Relaxed structures from a DFT study of these cases:
- interstitial Cl in Ni5Al3 (Cmmm)
- Cl on Al's site in Ni5Al3 (Cmmm)
- off-center Cl on Ni's site in Ni5Al3 (Cmmm)

They can include metastable forms and reference structures, such as a clean host or a free molecule. Learned potentials proposed many of the starting structures, and made any amorphous part.

A periodic cell (Al72ClNi120), relaxed in r2SCAN:
193
Lattice="0 -7.413 -11.1975 0 -7.413 11.1975 -13.1223 -7.413 0" pbc="T T T"
Al -9.794 -12.729 -9.315
Ni -7.996 -11.064 -9.323
Ni -5.077 -11.095 -9.313
Al -3.263 -9.481 -9.327
Ni -1.818 -7.413 -9.302
Ni -11.432 -14.826 -9.111
Ni -9.834 -11.112 -7.461
Al -6.552 -11.103 -7.455
Ni -3.285 -11.125 -7.459
Ni -4.903 -9.261 -7.464
Al -3.272 -7.413 -7.457
Al -9.853 -14.826 -7.41
Ni -8.179 -12.954 -7.429
Ni -11.493 -12.946 -7.447
Ni -1.66 -9.281 -7.44
Ni -0.047 -7.413 -7.424
Ni -11.33 -14.826 -5.584
Ni -8.353 -14.826 -5.591
Al -6.546 -13.18 -5.589
Al -9.842 -12.756 -5.593
Al -3.287 -12.763 -5.604
Ni -11.653 -11.12 -5.599
Ni -8.027 -11.12 -5.599
Ni -5.082 -11.12 -5.599
Ni -1.485 -11.119 -5.599
Al -9.842 -9.483 -5.604
Al -3.287 -9.476 -5.593
Al -6.546 -9.059 -5.609
Al -0.01 -9.06 -5.593
Ni -4.737 -7.413 -5.609
Ni -1.824 -7.413 -5.584
Al -0.01 -5.766 -5.593
Ni -1.659 -12.958 -3.758
Ni -11.493 -9.293 -3.751
Ni -8.179 -9.285 -3.768
Ni -6.508 -7.413 -3.775
Ni -11.482 -16.673 -3.737
Ni -8.197 -16.667 -3.738
Al -9.84 -14.826 -3.738
Ni -6.547 -14.826 -3.737
Ni -11.482 -12.98 -3.737
Ni -8.197 -12.986 -3.738
Ni -4.903 -12.978 -3.733
Ni -9.835 -11.127 -3.736
Al -6.551 -11.136 -3.743
Ni -3.285 -11.114 -3.739
Al -0.011 -11.098 -3.745
Ni -4.92 -9.274 -3.739
Ni -1.656 -9.256 -3.733
Al -3.299 -7.413 -3.73
Ni -0.008 -7.413 -3.735
Ni -4.92 -5.552 -3.739
Ni -1.656 -5.57 -3.733
Al -0.011 -3.728 -3.745
Ni -8.269 -7.413 -2.1
Ni -11.667 -18.504 -1.88
Al -9.843 -16.889 -1.87
Al -6.544 -16.438 -1.874
Ni -11.304 -14.826 -1.87
Ni -8.376 -14.826 -1.869
Ni -4.717 -14.826 -1.862
Al -6.544 -13.214 -1.874
Al -0.074 -13.122 -1.916
Al -9.843 -12.763 -1.87
Al -3.263 -12.758 -1.871
Ni -7.996 -11.176 -1.875
Ni -11.667 -11.148 -1.88
Ni -5.077 -11.144 -1.885
Ni -1.493 -11.08 -1.886
Al -9.794 -9.51 -1.883
Al -3.305 -9.47 -1.867
Al -6.538 -9.091 -1.882
Al -0.006 -9.032 -1.874
Ni -4.766 -7.413 -1.876
Ni -1.834 -7.413 -1.863
Al -0.006 -5.794 -1.874
Al -6.538 -5.735 -1.882
Al -3.305 -5.356 -1.867
Ni -1.493 -3.746 -1.886
Al -0.074 -1.704 -1.916
Ni -11.63 -20.184 0.002
Ni -9.844 -18.525 0
Al -6.482 -18.441 0
Ni -11.48 -16.666 0
Ni -8.202 -16.667 0
Ni -4.879 -16.644 0
Al -9.84 -14.826 0
Ni -6.552 -14.826 0
Al -3.226 -14.826 0
Ni -0.128 -14.826 0
Ni -11.48 -12.986 0
Ni -8.202 -12.985 0
Ni -4.879 -13.008 0
Ni -1.64 -12.932 0
Al -6.482 -11.211 0
Ni -9.844 -11.127 0
Ni -3.289 -11.11 0
Al -0.069 -11.033 0
Ni -11.63 -9.468 0.002
Ni -8.087 -9.473 -0.001
Ni -4.945 -9.282 0
Ni -1.672 -9.233 0
Cl -11.069 -7.413 -0.002
Al -8.906 -7.413 0.001
Ni -6.516 -7.413 0
Al -3.327 -7.413 0
Ni -0.004 -7.413 0
Ni -1.672 -5.594 0
Ni -4.945 -5.544 0
Ni -8.087 -5.353 -0.001
Al -0.069 -3.793 0
Ni -3.289 -3.716 0
Ni -1.64 -1.894 0
Ni -11.667 -18.504 1.881
Al -9.843 -16.889 1.87
Al -6.543 -16.438 1.874
Ni -11.304 -14.826 1.87
Ni -8.376 -14.826 1.869
Ni -4.717 -14.826 1.862
Al -6.543 -13.214 1.874
Al -0.074 -13.123 1.917
Al -9.843 -12.763 1.87
Al -3.263 -12.758 1.871
Ni -7.996 -11.175 1.874
Ni -11.667 -11.148 1.881
Ni -5.077 -11.144 1.885
Ni -1.493 -11.08 1.886
Al -9.794 -9.51 1.883
Al -3.305 -9.47 1.867
Al -6.539 -9.09 1.882
Al -0.006 -9.032 1.874
Ni -4.766 -7.413 1.876
Ni -1.834 -7.413 1.863
Al -0.006 -5.794 1.874
Al -6.539 -5.736 1.882
Al -3.305 -5.356 1.867
Ni -1.493 -3.746 1.886
Al -0.074 -1.703 1.917
Ni -8.269 -7.413 2.102
Ni -11.482 -16.672 3.737
Ni -8.197 -16.667 3.737
Al -9.84 -14.826 3.738
Ni -6.547 -14.826 3.736
Ni -11.482 -12.98 3.737
Ni -8.197 -12.986 3.737
Ni -4.903 -12.978 3.733
Ni -9.834 -11.128 3.737
Al -6.552 -11.136 3.743
Ni -3.285 -11.114 3.739
Al -0.011 -11.098 3.745
Ni -4.92 -9.274 3.739
Ni -1.656 -9.256 3.733
Al -3.299 -7.413 3.73
Ni -0.008 -7.413 3.735
Ni -4.92 -5.552 3.739
Ni -1.656 -5.57 3.733
Al -0.011 -3.728 3.745
Ni -1.66 -12.958 3.758
Ni -11.493 -9.293 3.751
Ni -8.179 -9.286 3.768
Ni -6.508 -7.413 3.775
Ni -11.33 -14.826 5.585
Ni -8.353 -14.826 5.591
Al -6.546 -13.18 5.589
Al -9.842 -12.756 5.593
Al -3.287 -12.763 5.604
Ni -11.653 -11.119 5.599
Ni -8.027 -11.12 5.599
Ni -5.082 -11.12 5.599
Ni -1.485 -11.12 5.599
Al -9.842 -9.483 5.604
Al -3.287 -9.476 5.593
Al -6.546 -9.059 5.609
Al -0.01 -9.06 5.593
Ni -4.737 -7.413 5.609
Ni -1.824 -7.413 5.584
Al -0.01 -5.766 5.593
Al -9.851 -14.826 7.411
Ni -8.179 -12.954 7.43
Ni -11.493 -12.946 7.446
Ni -1.659 -9.281 7.44
Ni -0.048 -7.413 7.423
Ni -9.835 -11.112 7.461
Al -6.551 -11.103 7.455
Ni -3.285 -11.125 7.458
Ni -4.903 -9.261 7.464
Al -3.271 -7.413 7.457
Ni -11.434 -14.826 9.108
Al -9.794 -12.729 9.315
Ni -7.996 -11.063 9.323
Ni -5.077 -11.095 9.313
Al -3.263 -9.481 9.327
Ni -1.817 -7.413 9.302

A periodic cell (Al71ClNi120), relaxed in r2SCAN:
192
Lattice="0 -7.413 -11.1975 0 -7.413 11.1975 -13.1223 -7.413 0" pbc="T T T"
Ni -11.337 -14.826 -9.384
Al -9.866 -12.698 -9.314
Ni -8.023 -11.11 -9.33
Ni -5.085 -11.107 -9.325
Al -3.274 -9.476 -9.329
Ni -1.816 -7.413 -9.322
Ni -13.115 -14.826 -7.467
Al -9.861 -14.826 -7.499
Ni -11.484 -12.965 -7.473
Ni -8.208 -12.969 -7.478
Ni -9.844 -11.104 -7.452
Al -6.561 -11.116 -7.462
Ni -3.279 -11.116 -7.464
Ni -4.922 -9.264 -7.461
Ni -1.637 -9.265 -7.463
Al -3.285 -7.413 -7.46
Al -13.12 -16.464 -5.602
Ni -11.305 -14.826 -5.612
Ni -8.385 -14.826 -5.621
Al -13.12 -13.188 -5.602
Al -6.567 -13.188 -5.605
Al -9.842 -12.765 -5.609
Al -3.279 -12.759 -5.596
Ni -11.654 -11.12 -5.599
Ni -8.031 -11.12 -5.599
Ni -5.093 -11.12 -5.599
Ni -1.47 -11.12 -5.599
Al -9.842 -9.474 -5.588
Al -3.279 -9.48 -5.602
Al -6.567 -9.051 -5.593
Ni -4.755 -7.413 -5.594
Ni -1.81 -7.413 -5.601
Ni -11.483 -16.671 -3.739
Ni -8.201 -16.675 -3.739
Al -9.839 -14.826 -3.74
Ni -6.564 -14.826 -3.738
Ni -11.483 -12.981 -3.739
Ni -8.201 -12.977 -3.739
Ni -4.922 -12.975 -3.737
Ni -1.637 -12.974 -3.734
Ni -9.844 -11.135 -3.746
Al -6.561 -11.123 -3.735
Ni -3.279 -11.123 -3.734
Al -0.004 -11.114 -3.738
Ni -11.484 -9.274 -3.724
Ni -8.208 -9.271 -3.719
Ni -4.914 -9.268 -3.739
Ni -1.644 -9.265 -3.738
Ni -6.566 -7.413 -3.723
Al -3.275 -7.413 -3.74
Ni -0.001 -7.413 -3.738
Ni -4.914 -5.558 -3.739
Ni -1.644 -5.561 -3.738
Al -0.004 -3.712 -3.738
Ni -11.673 -18.506 -1.873
Al -9.841 -16.894 -1.867
Al -6.562 -16.459 -1.869
Ni -11.308 -14.826 -1.87
Ni -8.377 -14.826 -1.869
Ni -4.746 -14.826 -1.866
Al -6.562 -13.193 -1.869
Al -0.009 -13.181 -1.869
Al -9.841 -12.758 -1.867
Al -3.274 -12.763 -1.868
Ni -11.673 -11.146 -1.873
Ni -8.023 -11.129 -1.868
Ni -5.085 -11.132 -1.872
Ni -1.469 -11.115 -1.871
Al -9.866 -9.541 -1.883
Al -3.279 -9.482 -1.87
Al -6.527 -9.071 -1.876
Al -0.005 -9.043 -1.87
Ni -8.324 -7.413 -1.87
Ni -4.733 -7.413 -1.879
Ni -1.818 -7.413 -1.868
Al -6.527 -5.755 -1.876
Al -0.005 -5.783 -1.87
Al -3.279 -5.344 -1.87
Ni -1.469 -3.712 -1.871
Al -0.009 -1.645 -1.869
Ni -11.558 -20.336 0
Ni -9.852 -18.547 0
Al -6.546 -18.514 0
Ni -11.482 -16.673 0
Ni -8.206 -16.676 0
Ni -4.914 -16.672 0
Al -9.842 -14.826 0
Ni -6.56 -14.826 0
Al -3.269 -14.826 0
Ni -0.028 -14.826 0
Ni -11.482 -12.979 0
Ni -8.206 -12.976 0
Ni -4.914 -12.98 0
Ni -1.639 -12.968 0
Ni -9.852 -11.105 0
Al -6.546 -11.138 0
Ni -3.278 -11.122 0
Al -0.015 -11.101 0
Ni -11.558 -9.316 0
Ni -8.123 -9.313 0
Ni -4.91 -9.283 0
Ni -1.647 -9.26 0
Cl -9.509 -7.413 0
Ni -6.463 -7.413 0
Al -3.288 -7.413 0
Ni -0.003 -7.413 0
Ni -1.647 -5.566 0
Ni -8.123 -5.514 0
Ni -4.91 -5.544 0
Ni -3.278 -3.704 0
Al -0.015 -3.725 0
Ni -1.639 -1.858 0
Ni -11.673 -18.506 1.873
Al -9.841 -16.894 1.867
Al -6.562 -16.459 1.869
Ni -11.308 -14.826 1.87
Ni -8.377 -14.826 1.869
Ni -4.746 -14.826 1.866
Al -6.562 -13.193 1.869
Al -0.009 -13.181 1.869
Al -9.841 -12.758 1.867
Al -3.274 -12.763 1.868
Ni -11.673 -11.146 1.873
Ni -8.023 -11.129 1.868
Ni -5.085 -11.132 1.872
Ni -1.469 -11.115 1.871
Al -9.866 -9.541 1.883
Al -3.279 -9.482 1.87
Al -6.527 -9.071 1.876
Al -0.005 -9.043 1.87
Ni -8.324 -7.413 1.87
Ni -4.733 -7.413 1.879
Ni -1.818 -7.413 1.868
Al -6.527 -5.755 1.876
Al -0.005 -5.783 1.87
Al -3.279 -5.344 1.87
Ni -1.469 -3.712 1.871
Al -0.009 -1.645 1.869
Ni -11.483 -16.671 3.739
Ni -8.201 -16.675 3.739
Al -9.839 -14.826 3.74
Ni -6.564 -14.826 3.738
Ni -11.483 -12.981 3.739
Ni -8.201 -12.977 3.739
Ni -4.922 -12.975 3.737
Ni -1.637 -12.974 3.734
Ni -9.844 -11.135 3.746
Al -6.561 -11.123 3.735
Ni -3.279 -11.123 3.734
Al -0.004 -11.114 3.738
Ni -11.484 -9.274 3.724
Ni -8.208 -9.271 3.719
Ni -4.914 -9.268 3.739
Ni -1.644 -9.265 3.738
Ni -6.566 -7.413 3.723
Al -3.275 -7.413 3.74
Ni -0.001 -7.413 3.738
Ni -4.914 -5.558 3.739
Ni -1.644 -5.561 3.738
Al -0.004 -3.712 3.738
Al -13.12 -16.464 5.602
Ni -11.305 -14.826 5.612
Ni -8.385 -14.826 5.621
Al -13.12 -13.188 5.602
Al -6.567 -13.188 5.605
Al -9.842 -12.765 5.609
Al -3.279 -12.759 5.596
Ni -11.654 -11.12 5.599
Ni -8.031 -11.12 5.599
Ni -5.093 -11.12 5.599
Ni -1.47 -11.12 5.599
Al -9.842 -9.474 5.588
Al -3.279 -9.48 5.602
Al -6.567 -9.051 5.593
Ni -4.755 -7.413 5.594
Ni -1.81 -7.413 5.601
Ni -13.115 -14.826 7.467
Al -9.861 -14.826 7.499
Ni -11.484 -12.965 7.473
Ni -8.208 -12.969 7.478
Ni -9.844 -11.104 7.452
Al -6.561 -11.116 7.462
Ni -3.279 -11.116 7.464
Ni -4.922 -9.264 7.461
Ni -1.637 -9.265 7.463
Al -3.285 -7.413 7.46
Al -9.866 -12.698 9.314
Ni -8.023 -11.11 9.33
Ni -5.085 -11.107 9.325
Al -3.274 -9.476 9.329
Ni -1.816 -7.413 9.322
Ni -11.337 -14.826 9.384

A periodic cell (Al71ClNi120), relaxed in r2SCAN:
192
Lattice="0 -7.413 -11.1975 0 -7.413 11.1975 -13.1223 -7.413 0" pbc="T T T"
Ni -11.4 -14.744 -9.331
Al -9.842 -12.761 -9.331
Ni -8.024 -11.118 -9.331
Ni -5.082 -11.109 -9.331
Al -3.27 -9.479 -9.331
Ni -1.821 -7.405 -9.331
Al -9.842 -14.828 -7.511
Ni -11.492 -12.959 -7.463
Ni -8.191 -12.959 -7.463
Ni -9.842 -11.121 -7.466
Al -6.553 -11.113 -7.461
Ni -3.271 -11.117 -7.463
Ni -4.914 -9.266 -7.464
Ni -1.639 -9.265 -7.458
Al -3.278 -7.413 -7.462
Ni -0.018 -7.396 -7.465
Ni -11.305 -14.822 -5.613
Ni -8.378 -14.822 -5.613
Al -6.56 -13.184 -5.598
Al -9.842 -12.763 -5.609
Al -3.279 -12.76 -5.595
Ni -11.654 -11.117 -5.599
Ni -8.03 -11.117 -5.599
Ni -5.086 -11.117 -5.597
Ni -1.474 -11.122 -5.59
Al -9.842 -9.481 -5.598
Al -3.28 -9.478 -5.596
Al -6.561 -9.052 -5.595
Al -0.003 -9.052 -5.592
Ni -4.749 -7.413 -5.596
Ni -1.814 -7.413 -5.595
Al -0.002 -5.771 -5.598
Ni -11.48 -16.682 -3.736
Ni -8.204 -16.682 -3.736
Ni -13.12 -14.827 -3.737
Al -9.842 -14.827 -3.742
Ni -6.563 -14.827 -3.737
Ni -11.478 -12.976 -3.74
Ni -8.206 -12.976 -3.74
Ni -4.92 -12.974 -3.733
Ni -1.642 -12.974 -3.732
Ni -9.842 -11.123 -3.741
Al -6.559 -11.122 -3.737
Ni -3.281 -11.119 -3.732
Al -0.002 -11.122 -3.728
Ni -11.48 -9.269 -3.729
Ni -8.204 -9.269 -3.729
Ni -4.92 -9.267 -3.733
Ni -1.641 -9.267 -3.732
Ni -6.563 -7.414 -3.728
Al -3.281 -7.414 -3.732
Ni -4.92 -5.561 -3.732
Ni -1.642 -5.561 -3.733
Al -0.002 -3.709 -3.737
Ni -11.654 -18.53 -1.866
Al -9.842 -16.894 -1.867
Al -6.561 -16.465 -1.87
Ni -11.306 -14.834 -1.875
Ni -8.377 -14.834 -1.875
Ni -4.749 -14.827 -1.869
Al -13.117 -13.192 -1.871
Al -6.566 -13.192 -1.871
Al -0.002 -13.184 -1.867
Al -9.842 -12.762 -1.869
Al -3.282 -12.76 -1.87
Ni -11.658 -11.127 -1.884
Ni -8.026 -11.127 -1.884
Ni -5.087 -11.122 -1.875
Ni -1.475 -11.117 -1.868
Al -9.842 -9.478 -1.862
Al -3.281 -9.478 -1.869
Al -6.558 -9.052 -1.873
Al -0.001 -9.052 -1.87
Ni -8.378 -7.409 -1.852
Ni -4.748 -7.413 -1.87
Ni -1.813 -7.413 -1.869
Al -6.56 -5.771 -1.867
Al -3.279 -5.347 -1.87
Ni -1.474 -3.709 -1.875
Al -0.003 -1.639 -1.873
Ni -11.492 -20.372 -0.002
Ni -9.842 -18.534 0.001
Ni -11.486 -16.684 -0.001
Ni -8.198 -16.684 -0.001
Ni -4.914 -16.679 -0.001
Al -9.842 -14.84 -0.006
Ni -6.557 -14.831 -0.001
Al -3.278 -14.827 -0.003
Ni -0.018 -14.809 0
Ni -11.483 -12.993 0
Ni -8.201 -12.993 0
Ni -4.918 -12.978 -0.004
Ni -1.652 -12.965 -0.005
Ni -9.842 -11.137 -0.047
Al -6.551 -11.132 -0.019
Ni -3.29 -11.117 -0.002
Al -0.008 -11.113 -0.004
Ni -11.543 -9.252 -0.038
Ni -8.141 -9.252 -0.038
Ni -4.923 -9.265 -0.007
Ni -1.647 -9.266 -0.001
Al -9.842 -7.415 0.046
Ni -6.543 -7.396 0
Al -3.283 -7.413 -0.003
Ni -0.004 -7.418 -0.001
Ni -4.909 -5.552 -0.005
Ni -1.643 -5.565 -0.004
Ni -8.191 -5.546 -0.002
Ni -3.271 -3.704 -0.002
Al -0.01 -3.719 -0.019
Ni -1.639 -1.852 -0.007
Ni -11.66 -18.531 1.866
Al -9.842 -16.901 1.866
Al -6.553 -16.468 1.866
Ni -11.315 -14.846 1.866
Ni -8.368 -14.846 1.866
Ni -4.744 -14.826 1.866
Al -6.56 -13.194 1.866
Al -0.035 -13.152 1.866
Al -9.842 -12.828 1.866
Al -3.287 -12.754 1.866
Ni -11.721 -11.137 1.866
Ni -7.962 -11.137 1.866
Ni -5.102 -11.122 1.866
Ni -1.479 -11.109 1.866
Cl -9.842 -9.875 1.866
Al -3.291 -9.479 1.866
Al -0.008 -9.055 1.866
Al -6.533 -9.042 1.866
Ni -4.74 -7.405 1.866
Ni -1.817 -7.413 1.866
Ni -8.284 -7.331 1.866
Al -0.001 -5.781 1.866
Al -6.526 -5.739 1.866
Al -3.274 -5.341 1.866
Ni -1.459 -3.709 1.866
Al -0.029 -1.629 1.866
Ni -11.486 -16.684 3.734
Ni -8.198 -16.684 3.734
Al -9.842 -14.84 3.738
Ni -6.557 -14.831 3.734
Ni -11.483 -12.993 3.733
Ni -8.201 -12.993 3.733
Ni -4.918 -12.978 3.736
Ni -1.652 -12.965 3.738
Ni -3.29 -11.117 3.735
Al -0.008 -11.113 3.736
Ni -4.923 -9.265 3.74
Ni -1.647 -9.266 3.734
Ni -6.543 -7.396 3.733
Al -3.283 -7.413 3.736
Ni -0.004 -7.418 3.734
Ni -4.909 -5.552 3.738
Ni -1.643 -5.565 3.736
Ni -9.842 -11.137 3.78
Al -6.551 -11.132 3.751
Ni -11.543 -9.252 3.771
Ni -8.141 -9.252 3.771
Al -0.01 -3.719 3.751
Ni -11.306 -14.834 5.607
Ni -8.377 -14.834 5.607
Al -13.117 -13.192 5.603
Al -6.566 -13.192 5.603
Al -9.842 -12.762 5.601
Al -3.282 -12.76 5.603
Ni -11.658 -11.127 5.616
Ni -8.026 -11.127 5.616
Ni -5.087 -11.122 5.608
Ni -1.475 -11.117 5.601
Al -9.842 -9.478 5.594
Al -3.281 -9.478 5.601
Al -6.558 -9.052 5.605
Al -0.001 -9.052 5.602
Ni -4.748 -7.413 5.603
Ni -1.813 -7.413 5.601
Ni -13.12 -14.827 7.469
Al -9.842 -14.827 7.475
Ni -11.478 -12.976 7.472
Ni -8.206 -12.976 7.472
Ni -9.842 -11.123 7.473
Al -6.559 -11.122 7.469
Ni -3.281 -11.119 7.465
Ni -4.92 -9.267 7.466
Ni -1.641 -9.267 7.464
Al -3.281 -7.414 7.465
Ni -11.305 -14.822 9.346
Al -9.842 -12.763 9.342
Ni -8.03 -11.117 9.331
Ni -5.086 -11.117 9.329
Al -3.28 -9.478 9.329
Ni -1.814 -7.413 9.327
Al -6.553 -11.113 11.194

A periodic cell (Al72ClNi119), relaxed in r2SCAN:
192
Lattice="0 -7.413 -11.1975 0 -7.413 11.1975 -13.1223 -7.413 0" pbc="T T T"
Ni -11.25 -14.829 -9.257
Al -9.83 -12.754 -9.317
Ni -8.028 -11.117 -9.331
Ni -5.099 -11.124 -9.335
Al -3.284 -9.484 -9.333
Ni -1.872 -7.416 -9.257
Ni -8.196 -12.968 -7.46
Ni -9.833 -11.111 -7.459
Al -6.562 -11.12 -7.467
Ni -3.289 -11.121 -7.469
Ni -4.927 -9.272 -7.465
Ni -1.652 -9.267 -7.452
Ni 0 -7.41 -7.478
Al -9.802 -14.829 -7.437
Ni -11.445 -12.967 -7.431
Al -3.321 -7.416 -7.437
Ni -11.307 -14.825 -5.598
Ni -8.356 -14.826 -5.581
Al -6.561 -13.181 -5.599
Al -9.824 -12.757 -5.584
Al -3.298 -12.757 -5.614
Ni -11.638 -11.119 -5.589
Ni -8.022 -11.117 -5.598
Ni -5.1 -11.117 -5.6
Ni -1.485 -11.119 -5.608
Al -9.83 -9.478 -5.601
Al -3.292 -9.478 -5.596
Al -6.561 -9.057 -5.599
Al 0 -9.046 -5.607
Ni -4.766 -7.413 -5.581
Ni -1.815 -7.412 -5.598
Al 0 -5.773 -5.602
Ni -1.677 -12.967 -3.767
Al 0 -11.084 -3.771
Ni -11.475 -16.671 -3.74
Ni -8.194 -16.676 -3.728
Al -9.837 -14.825 -3.73
Ni -6.556 -14.826 -3.732
Ni -11.48 -12.975 -3.734
Ni -8.192 -12.975 -3.726
Ni -4.926 -12.968 -3.738
Ni -9.834 -11.121 -3.729
Al -6.56 -11.12 -3.73
Ni -3.29 -11.111 -3.738
Ni -11.47 -9.267 -3.745
Ni -8.196 -9.272 -3.732
Ni -4.928 -9.263 -3.728
Ni -1.647 -9.258 -3.74
Ni -6.566 -7.413 -3.732
Al -3.285 -7.412 -3.73
Ni 0 -7.411 -3.734
Ni -4.93 -5.562 -3.726
Ni -1.642 -5.562 -3.734
Al 0 -3.713 -3.74
Al 0 -13.092 -2.037
Ni -11.666 -18.524 -1.885
Al -9.842 -16.893 -1.867
Al -6.56 -16.467 -1.865
Ni -11.307 -14.823 -1.867
Ni -8.368 -14.827 -1.864
Ni -4.753 -14.83 -1.869
Al -6.555 -13.188 -1.864
Al -9.836 -12.763 -1.867
Al -3.292 -12.754 -1.881
Ni -11.648 -11.131 -1.873
Ni -8.023 -11.124 -1.863
Ni -5.095 -11.117 -1.866
Ni -1.456 -11.111 -1.885
Al -9.838 -9.484 -1.865
Al -3.28 -9.48 -1.867
Al -6.562 -9.054 -1.865
Al 0 -9.044 -1.872
Ni -8.369 -7.417 -1.869
Ni -4.755 -7.414 -1.864
Ni -1.815 -7.41 -1.867
Al -6.567 -5.775 -1.864
Al 0 -5.775 -1.866
Al -3.287 -5.35 -1.867
Ni -1.475 -3.718 -1.873
Al 0 -1.68 -1.906
Ni -11.41 -20.359 0
Ni -9.837 -18.527 0
Ni -11.479 -16.671 0
Ni -8.199 -16.678 0
Ni -4.934 -16.695 0
Al -3.303 -14.858 0
Al -9.839 -14.824 0
Ni -6.551 -14.83 0
Cl 0 -14.349 0
Ni -11.48 -12.971 0
Ni -8.19 -12.984 0
Ni -4.915 -12.974 0
Ni -1.713 -12.946 0
Ni -9.822 -11.141 0
Al -6.554 -11.127 0
Ni -3.285 -11.114 0
Al 0 -11.09 0
Ni -11.474 -9.324 0
Ni -8.188 -9.282 0
Ni -4.923 -9.265 0
Ni -1.643 -9.258 0
Al -9.82 -7.445 0
Ni -6.572 -7.417 0
Al -3.283 -7.411 0
Ni 0 -7.41 0
Ni -8.208 -5.561 0
Ni -4.932 -5.57 0
Ni -1.642 -5.558 0
Al -6.569 -3.714 0
Ni -3.3 -3.728 0
Al 0 -3.705 0
Ni -1.648 -1.911 0
Ni -11.666 -18.524 1.885
Al -9.842 -16.893 1.867
Al -6.56 -16.467 1.865
Ni -11.307 -14.823 1.867
Ni -8.368 -14.827 1.864
Ni -4.753 -14.83 1.869
Al -6.555 -13.188 1.864
Al -9.836 -12.763 1.867
Al -3.292 -12.754 1.881
Ni -11.648 -11.131 1.873
Ni -8.023 -11.124 1.863
Ni -5.095 -11.117 1.866
Ni -1.456 -11.111 1.885
Al -9.838 -9.484 1.865
Al -3.28 -9.48 1.867
Al -6.562 -9.054 1.865
Al 0 -9.044 1.872
Ni -8.369 -7.417 1.869
Ni -4.755 -7.414 1.864
Ni -1.815 -7.41 1.867
Al -6.567 -5.775 1.864
Al 0 -5.775 1.866
Al -3.287 -5.35 1.867
Ni -1.475 -3.718 1.873
Al 0 -1.68 1.906
Al 0 -13.092 2.037
Ni -11.475 -16.671 3.74
Ni -8.194 -16.676 3.728
Al -9.837 -14.825 3.73
Ni -6.556 -14.826 3.732
Ni -11.48 -12.975 3.734
Ni -8.192 -12.975 3.726
Ni -4.926 -12.968 3.738
Ni -9.834 -11.121 3.729
Al -6.56 -11.12 3.73
Ni -3.29 -11.111 3.738
Ni -11.47 -9.267 3.745
Ni -8.196 -9.272 3.732
Ni -4.928 -9.263 3.728
Ni -1.647 -9.258 3.74
Ni -6.566 -7.413 3.732
Al -3.285 -7.412 3.73
Ni 0 -7.411 3.734
Ni -4.93 -5.562 3.726
Ni -1.642 -5.562 3.734
Al 0 -3.713 3.74
Ni -1.677 -12.967 3.767
Al 0 -11.084 3.771
Ni -11.307 -14.825 5.598
Ni -8.356 -14.826 5.581
Al -6.561 -13.181 5.599
Al -9.824 -12.757 5.584
Al -3.298 -12.757 5.614
Ni -11.638 -11.119 5.589
Ni -8.022 -11.117 5.598
Ni -5.1 -11.117 5.6
Ni -1.485 -11.119 5.608
Al -9.83 -9.478 5.601
Al -3.292 -9.478 5.596
Al -6.561 -9.057 5.599
Al 0 -9.046 5.607
Ni -4.766 -7.413 5.581
Ni -1.815 -7.412 5.598
Al 0 -5.773 5.602
Al -9.802 -14.829 7.437
Ni -11.445 -12.967 7.431
Al -3.321 -7.416 7.437
Ni -8.196 -12.968 7.46
Ni -9.833 -11.111 7.459
Al -6.562 -11.12 7.467
Ni -3.289 -11.121 7.469
Ni -4.927 -9.272 7.465
Ni -1.652 -9.267 7.452
Ni 0 -7.41 7.478
Ni -11.25 -14.829 9.257
Al -9.83 -12.754 9.317
Ni -8.028 -11.117 9.331
Ni -5.099 -11.124 9.335
Al -3.284 -9.484 9.333
Ni -1.872 -7.416 9.257
